Relaxed structures from a DFT study of the gas-phase oxidative addition IrCp(CO) + SiH2Cl2 → Ir(SiH2Cl)CpCl(CO)

They can include metastable forms and fragments. Learned potentials proposed many of the starting structures.

A free molecule (6 C, 2 Cl, 7 H, 1 Ir, 1 O and 1 Si atoms, singlet), relaxed in ωB97X-D3(BJ):
18
pbc="F F F"
Ir 0 -0.61 0.067
C 1.579 0.915 0.048
H 2.336 0.987 -0.731
C 0.307 1.575 0.036
H -0.085 2.185 -0.777
C -0.372 1.228 1.245
H -1.37 1.546 1.539
C 0.532 0.428 2.042
H 0.29 -0.016 3.008
C 1.732 0.257 1.33
H 2.601 -0.314 1.656
C 0.682 -2.002 -0.973
O 1.104 -2.845 -1.617
Cl -1.646 -2.03 0.958
Si -1.687 -0.472 -1.535
H -2.867 0.25 -1.007
H -2.091 -1.763 -2.129
Cl -1.044 0.68 -3.159

The reactants' complex (6 C, 2 Cl, 7 H, 1 Ir, 1 O and 1 Si atoms, triplet), relaxed in ωB97X-D3(BJ):
18
pbc="F F F"
Ir -0.537 -0.03 0.108
C 0.894 0.611 -1.579
H 0.931 0.047 -2.51
C 1.629 0.309 -0.386
H 2.385 -0.469 -0.28
C 1.285 1.289 0.603
H 1.674 1.332 1.619
C 0.273 2.126 0.058
H -0.212 2.958 0.567
C 0.03 1.705 -1.298
H -0.672 2.161 -1.994
C -2.386 -0.028 0.447
O -3.51 -0.004 0.645
Cl -0.04 -1.177 2.679
Si -0.364 -2.297 0.769
H -1.507 -3.106 1.228
H 0.932 -2.998 0.742
Cl -0.805 -2.43 -1.421
